Relaxed structures from a DFT study of CCHCHCCHC adsorbed on Ru(0001) precovered with 9.8 O per nm²

They can include metastable forms and reference structures, such as a clean host or a free molecule. Learned potentials proposed many of the starting structures, and made any amorphous part.

A slab (C6H3O10Ru64), relaxed in rev-vdW-DF2 with the first 32 atoms held:
83
Lattice="10.8425 0 0 -5.4212 9.3898 0 0 0 25" pbc="T T F"
Ru 0 1.565 6
Ru 2.711 1.565 6
Ru 5.421 1.565 6
Ru 8.132 1.565 6
Ru -1.355 3.912 6
Ru 1.355 3.912 6
Ru 4.066 3.912 6
Ru 6.777 3.912 6
Ru -2.711 6.26 6
Ru 0 6.26 6
Ru 2.711 6.26 6
Ru 5.421 6.26 6
Ru -4.066 8.607 6
Ru -1.355 8.607 6
Ru 1.355 8.607 6
Ru 4.066 8.607 6
Ru 1.355 0.783 8.138
Ru 4.066 0.783 8.138
Ru 6.777 0.783 8.138
Ru 9.487 0.783 8.138
Ru 0 3.13 8.138
Ru 2.711 3.13 8.138
Ru 5.421 3.13 8.138
Ru 8.132 3.13 8.138
Ru -1.355 5.477 8.138
Ru 1.355 5.477 8.138
Ru 4.066 5.477 8.138
Ru 6.777 5.477 8.138
Ru -2.711 7.825 8.138
Ru 0 7.825 8.138
Ru 2.711 7.825 8.138
Ru 5.421 7.825 8.138
Ru 2.687 1.58 10.228
Ru 5.416 1.575 10.246
Ru -1.356 3.92 10.245
Ru -0.016 6.243 10.246
Ru 2.712 6.263 10.241
Ru 4.06 8.618 10.239
Ru 0.006 1.563 10.253
Ru 8.137 1.579 10.292
Ru 1.342 3.914 10.31
Ru 4.067 3.916 10.268
Ru 6.762 3.921 10.271
Ru -2.706 6.257 10.275
Ru 5.421 6.26 10.293
Ru -4.068 8.62 10.274
Ru -1.364 8.593 10.287
Ru 1.351 8.58 10.286
Ru 6.827 0.741 12.354
Ru 4.03 0.774 12.364
Ru 9.448 0.789 12.408
Ru 0.002 3.145 12.408
Ru 8.14 3.116 12.422
Ru 2.689 3.151 12.44
Ru 1.363 5.498 12.402
Ru -2.676 7.835 12.424
Ru 2.724 7.853 12.401
Ru 1.37 0.808 12.467
Ru 5.446 3.116 12.536
Ru -1.32 5.494 12.499
Ru 4.049 5.469 12.474
Ru 6.781 5.472 12.513
Ru 5.414 7.845 12.507
Ru 0.005 7.921 12.515
C 5.425 1.441 13.599
O -0.038 1.613 13.656
O 2.72 1.585 13.685
O -1.327 3.869 13.684
O 3.999 3.914 13.704
O 6.846 3.857 13.735
O -2.672 6.318 13.704
C 0.041 6.295 13.701
O 2.676 6.282 13.669
O 5.402 6.263 13.701
O -3.99 8.629 13.672
O 3.969 8.685 13.707
C 0.506 8.648 14.398
C 6.119 0.662 14.557
C 0.288 6.421 15.101
H 6.673 1.101 15.397
C 0.659 7.696 15.45
H 0.238 5.567 15.78
H 0.975 7.982 16.458

A slab (C6H3O10Ru64), relaxed in rev-vdW-DF2 with the first 32 atoms held:
83
Lattice="10.8425 0 0 -5.4212 9.3898 0 0 0 25" pbc="T T F"
Ru 0 1.565 6
Ru 2.711 1.565 6
Ru 5.421 1.565 6
Ru 8.132 1.565 6
Ru -1.355 3.912 6
Ru 1.355 3.912 6
Ru 4.066 3.912 6
Ru 6.777 3.912 6
Ru -2.711 6.26 6
Ru 0 6.26 6
Ru 2.711 6.26 6
Ru 5.421 6.26 6
Ru -4.066 8.607 6
Ru -1.355 8.607 6
Ru 1.355 8.607 6
Ru 4.066 8.607 6
Ru 1.355 0.783 8.138
Ru 4.066 0.783 8.138
Ru 6.777 0.783 8.138
Ru 9.487 0.783 8.138
Ru 0 3.13 8.138
Ru 2.711 3.13 8.138
Ru 5.421 3.13 8.138
Ru 8.132 3.13 8.138
Ru -1.355 5.477 8.138
Ru 1.355 5.477 8.138
Ru 4.066 5.477 8.138
Ru 6.777 5.477 8.138
Ru -2.711 7.825 8.138
Ru 0 7.825 8.138
Ru 2.711 7.825 8.138
Ru 5.421 7.825 8.138
Ru 4.061 3.933 10.248
Ru 0 6.23 10.242
Ru -2.733 6.255 10.213
Ru -0.016 1.538 10.255
Ru 8.152 1.549 10.256
Ru 2.71 1.557 10.262
Ru 5.408 1.564 10.26
Ru -1.356 3.921 10.254
Ru 1.353 3.916 10.272
Ru 6.761 3.941 10.287
Ru 2.724 6.283 10.269
Ru 5.417 6.252 10.272
Ru -4.062 8.614 10.303
Ru 1.386 8.62 10.278
Ru 4.047 8.63 10.281
Ru -1.385 8.652 10.285
Ru 8.105 3.132 12.331
Ru -0.05 7.783 12.325
Ru 2.713 3.116 12.414
Ru -0.003 3.233 12.412
Ru 5.434 3.161 12.414
Ru -1.298 5.412 12.408
Ru 1.259 5.41 12.412
Ru 6.807 5.424 12.425
Ru -2.673 7.775 12.422
Ru 1.377 0.807 12.478
Ru 6.761 0.823 12.471
Ru 9.488 0.794 12.505
Ru 4.052 5.454 12.472
Ru 5.431 7.832 12.544
Ru 4.069 0.715 12.621
Ru 2.676 7.827 12.557
C 1.2 8.608 13.646
O 2.671 1.647 13.726
O 0.004 1.687 13.654
O 5.467 1.669 13.706
O 8.131 1.719 13.677
O 4.056 3.889 13.665
O -2.649 6.134 13.668
O 2.605 6.166 13.67
O 5.461 6.174 13.69
C -3.954 8.577 13.707
O -0.015 4.707 13.817
O 4.06 8.616 13.771
C -1.2 8.695 14.222
C 0.131 8.203 14.492
C -3.538 8.659 15.072
H 0.286 7.447 15.273
C -2.191 8.653 15.292
H -4.264 8.759 15.883
H -1.801 8.689 16.315

A slab (C6H3O10Ru64), relaxed in rev-vdW-DF2 with the first 32 atoms held:
83
Lattice="10.8425 0 0 -5.4212 9.3898 0 0 0 25" pbc="T T F"
Ru 0 1.565 6
Ru 2.711 1.565 6
Ru 5.421 1.565 6
Ru 8.132 1.565 6
Ru -1.355 3.912 6
Ru 1.355 3.912 6
Ru 4.066 3.912 6
Ru 6.777 3.912 6
Ru -2.711 6.26 6
Ru 0 6.26 6
Ru 2.711 6.26 6
Ru 5.421 6.26 6
Ru -4.066 8.607 6
Ru -1.355 8.607 6
Ru 1.355 8.607 6
Ru 4.066 8.607 6
Ru 1.355 0.783 8.138
Ru 4.066 0.783 8.138
Ru 6.777 0.783 8.138
Ru 9.487 0.783 8.138
Ru 0 3.13 8.138
Ru 2.711 3.13 8.138
Ru 5.421 3.13 8.138
Ru 8.132 3.13 8.138
Ru -1.355 5.477 8.138
Ru 1.355 5.477 8.138
Ru 4.066 5.477 8.138
Ru 6.777 5.477 8.138
Ru -2.711 7.825 8.138
Ru 0 7.825 8.138
Ru 2.711 7.825 8.138
Ru 5.421 7.825 8.138
Ru 2.693 1.579 10.229
Ru 5.415 1.569 10.227
Ru 6.777 3.925 10.246
Ru 2.691 6.258 10.249
Ru 4.059 8.613 10.249
Ru -0.004 1.569 10.272
Ru 8.137 1.579 10.291
Ru -1.351 3.913 10.255
Ru 1.341 3.918 10.264
Ru 4.063 3.911 10.313
Ru -0.001 6.244 10.263
Ru -2.714 6.262 10.276
Ru 5.429 6.259 10.274
Ru -4.069 8.614 10.272
Ru -1.367 8.597 10.288
Ru 1.352 8.583 10.283
Ru 4.022 0.797 12.349
Ru 6.818 0.754 12.351
Ru 9.439 0.795 12.419
Ru 2.741 3.14 12.418
Ru 5.43 3.137 12.437
Ru 8.154 3.117 12.426
Ru 4.08 5.446 12.429
Ru -2.682 7.841 12.437
Ru 2.721 7.848 12.409
Ru 1.37 0.774 12.486
Ru -0.018 3.13 12.482
Ru -1.334 5.513 12.513
Ru 1.374 5.501 12.463
Ru 6.755 5.46 12.494
Ru 5.423 7.835 12.522
Ru 0 7.941 12.507
C 5.398 1.533 13.582
O -0.065 1.555 13.675
O 2.762 1.576 13.695
O 6.785 3.847 13.698
O -1.382 3.889 13.71
O 1.417 3.915 13.676
O 5.379 6.205 13.708
O -2.703 6.312 13.701
O 2.751 6.272 13.659
C 0.021 6.36 13.712
O -3.988 8.609 13.706
O 3.963 8.678 13.697
C 0.471 8.723 14.379
C 6.072 0.736 14.542
C 0.285 6.497 15.111
H 6.618 1.168 15.391
C 0.627 7.78 15.446
H 0.268 5.644 15.793
H 0.928 8.085 16.453

A slab (C6H3O10Ru64), relaxed in rev-vdW-DF2 with the first 32 atoms held:
83
Lattice="10.8425 0 0 -5.4212 9.3898 0 0 0 25" pbc="T T F"
Ru 0 1.565 6
Ru 2.711 1.565 6
Ru 5.421 1.565 6
Ru 8.132 1.565 6
Ru -1.355 3.912 6
Ru 1.355 3.912 6
Ru 4.066 3.912 6
Ru 6.777 3.912 6
Ru -2.711 6.26 6
Ru 0 6.26 6
Ru 2.711 6.26 6
Ru 5.421 6.26 6
Ru -4.066 8.607 6
Ru -1.355 8.607 6
Ru 1.355 8.607 6
Ru 4.066 8.607 6
Ru 1.355 0.783 8.138
Ru 4.066 0.783 8.138
Ru 6.777 0.783 8.138
Ru 9.487 0.783 8.138
Ru 0 3.13 8.138
Ru 2.711 3.13 8.138
Ru 5.421 3.13 8.138
Ru 8.132 3.13 8.138
Ru -1.355 5.477 8.138
Ru 1.355 5.477 8.138
Ru 4.066 5.477 8.138
Ru 6.777 5.477 8.138
Ru -2.711 7.825 8.138
Ru 0 7.825 8.138
Ru 2.711 7.825 8.138
Ru 5.421 7.825 8.138
Ru 2.661 1.59 10.248
Ru 1.334 3.911 10.245
Ru -4.064 8.608 10.227
Ru -1.346 8.571 10.243
Ru 1.358 8.61 10.242
Ru -0.002 1.575 10.253
Ru 5.453 1.59 10.268
Ru 8.123 1.577 10.257
Ru -1.363 3.903 10.268
Ru 4.089 3.915 10.277
Ru 6.769 3.904 10.289
Ru -2.718 6.278 10.28
Ru -0.005 6.281 10.308
Ru 2.718 6.252 10.258
Ru 5.418 6.252 10.262
Ru 4.064 8.602 10.319
Ru 3.983 0.777 12.257
Ru 9.489 0.744 12.412
Ru 1.352 0.784 12.391
Ru 2.694 3.109 12.412
Ru -1.332 5.503 12.405
Ru 1.325 5.481 12.425
Ru 2.724 7.809 12.407
Ru 5.404 7.827 12.433
Ru 6.785 0.732 12.478
Ru 0.017 3.133 12.469
Ru 8.116 3.119 12.513
Ru 4.073 5.488 12.497
Ru -0.04 7.811 12.49
Ru -2.662 7.86 12.49
Ru 5.394 3.057 12.576
Ru 6.785 5.479 12.569
C 5.311 1.36 13.659
O 0.02 1.516 13.664
O 8.18 1.484 13.7
O 1.371 3.913 13.672
O 3.99 3.863 13.709
O -1.316 3.961 13.677
C -2.647 6.307 13.729
O 2.66 6.29 13.674
O 5.381 6.335 13.737
O 1.404 8.529 13.677
O -4.078 8.657 13.672
O 6.766 3.88 13.768
C -1.208 8.533 14.164
C 4.383 0.585 14.408
C -2.253 6.514 15.08
H 3.752 1.068 15.166
C -1.548 7.672 15.278
H -2.451 5.779 15.864
H -1.196 7.961 16.274

A slab (C6H3O10Ru64), relaxed in rev-vdW-DF2 with the first 32 atoms held:
83
Lattice="10.8425 0 0 -5.4212 9.3898 0 0 0 25" pbc="T T F"
Ru 0 1.565 6
Ru 2.711 1.565 6
Ru 5.421 1.565 6
Ru 8.132 1.565 6
Ru -1.355 3.912 6
Ru 1.355 3.912 6
Ru 4.066 3.912 6
Ru 6.777 3.912 6
Ru -2.711 6.26 6
Ru 0 6.26 6
Ru 2.711 6.26 6
Ru 5.421 6.26 6
Ru -4.066 8.607 6
Ru -1.355 8.607 6
Ru 1.355 8.607 6
Ru 4.066 8.607 6
Ru 1.355 0.783 8.138
Ru 4.066 0.783 8.138
Ru 6.777 0.783 8.138
Ru 9.487 0.783 8.138
Ru 0 3.13 8.138
Ru 2.711 3.13 8.138
Ru 5.421 3.13 8.138
Ru 8.132 3.13 8.138
Ru -1.355 5.477 8.138
Ru 1.355 5.477 8.138
Ru 4.066 5.477 8.138
Ru 6.777 5.477 8.138
Ru -2.711 7.825 8.138
Ru 0 7.825 8.138
Ru 2.711 7.825 8.138
Ru 5.421 7.825 8.138
Ru 8.155 1.587 10.224
Ru 0.003 6.249 10.24
Ru -2.711 6.264 10.219
Ru 2.701 6.267 10.246
Ru -4.068 8.624 10.245
Ru 4.048 8.622 10.248
Ru -0.012 1.563 10.27
Ru 2.708 1.573 10.285
Ru 5.399 1.566 10.26
Ru -1.353 3.919 10.313
Ru 1.355 3.916 10.266
Ru 4.07 3.906 10.268
Ru 6.771 3.911 10.253
Ru 5.416 6.258 10.319
Ru -1.365 8.605 10.322
Ru 1.357 8.589 10.277
Ru 6.82 0.779 12.341
Ru -0.029 3.171 12.428
Ru 8.164 3.151 12.445
Ru -1.366 5.503 12.401
Ru 4.097 5.494 12.433
Ru 6.779 5.484 12.4
Ru -2.752 7.807 12.396
Ru 2.705 7.818 12.403
Ru 5.417 7.8 12.407
Ru 4.053 0.724 12.494
Ru 1.337 0.771 12.474
Ru 9.463 0.805 12.468
Ru 2.712 3.162 12.506
Ru 1.325 5.505 12.488
Ru 0.015 7.913 12.516
Ru 5.431 3.158 12.552
C 5.514 1.495 13.637
O 4.042 8.571 13.649
O -0.041 1.633 13.674
O 2.692 1.554 13.677
O 8.113 1.568 13.689
O 1.289 3.931 13.703
O 4.079 3.997 13.738
O 6.847 3.987 13.702
O -2.731 6.265 13.667
C -0.041 6.285 13.699
O 2.74 6.306 13.679
O -4.072 8.55 13.681
C -0.275 8.65 14.44
C 5.033 0.656 14.662
C -0.227 6.401 15.108
C -0.457 7.697 15.489
H 4.525 1.056 15.552
H -0.225 5.532 15.77
H -0.688 7.998 16.515

A slab (O10Ru64), relaxed in rev-vdW-DF2 with the first 32 atoms held:
74
Lattice="10.8425 0 0 -5.4212 9.3898 0 0 0 25" pbc="T T F"
Ru 0 1.565 6
Ru 2.711 1.565 6
Ru 5.421 1.565 6
Ru 8.132 1.565 6
Ru -1.355 3.912 6
Ru 1.355 3.912 6
Ru 4.066 3.912 6
Ru 6.777 3.912 6
Ru -2.711 6.26 6
Ru 0 6.26 6
Ru 2.711 6.26 6
Ru 5.421 6.26 6
Ru -4.066 8.607 6
Ru -1.355 8.607 6
Ru 1.355 8.607 6
Ru 4.066 8.607 6
Ru 1.355 0.783 8.138
Ru 4.066 0.783 8.138
Ru 6.777 0.783 8.138
Ru 9.487 0.783 8.138
Ru 0 3.13 8.138
Ru 2.711 3.13 8.138
Ru 5.421 3.13 8.138
Ru 8.132 3.13 8.138
Ru -1.355 5.477 8.138
Ru 1.355 5.477 8.138
Ru 4.066 5.477 8.138
Ru 6.777 5.477 8.138
Ru -2.711 7.825 8.138
Ru 0 7.825 8.138
Ru 2.711 7.825 8.138
Ru 5.421 7.825 8.138
Ru -2.722 6.259 10.24
Ru -0.008 1.544 10.252
Ru 2.709 1.55 10.251
Ru 5.42 1.558 10.25
Ru 8.147 1.553 10.259
Ru -1.352 3.93 10.264
Ru 1.358 3.916 10.288
Ru 4.061 3.924 10.27
Ru 6.764 3.94 10.308
Ru -0.008 6.248 10.273
Ru 5.421 6.244 10.273
Ru 2.73 6.269 10.266
Ru -4.069 8.617 10.306
Ru -1.369 8.611 10.278
Ru 1.371 8.613 10.292
Ru 4.045 8.63 10.253
Ru 0.012 7.872 12.31
Ru 4.046 0.703 12.432
Ru 1.382 0.762 12.415
Ru 6.772 0.758 12.405
Ru 2.725 3.124 12.438
Ru 8.1 3.149 12.354
Ru 0.004 3.238 12.413
Ru 5.428 3.156 12.435
Ru -1.284 5.422 12.423
Ru 1.25 5.446 12.421
Ru 6.82 5.455 12.428
Ru 2.666 7.846 12.428
Ru -2.695 7.86 12.369
Ru 5.422 7.851 12.426
Ru 9.48 0.782 12.472
Ru 4.067 5.45 12.485
O 5.427 1.501 13.627
O 0.038 1.63 13.61
O 8.088 1.663 13.636
O -2.628 6.329 13.611
O 2.587 6.265 13.63
O 2.705 1.505 13.669
O 4.06 3.882 13.7
O 5.499 6.276 13.65
O 4.048 8.588 13.684
O -0.012 4.7 13.823
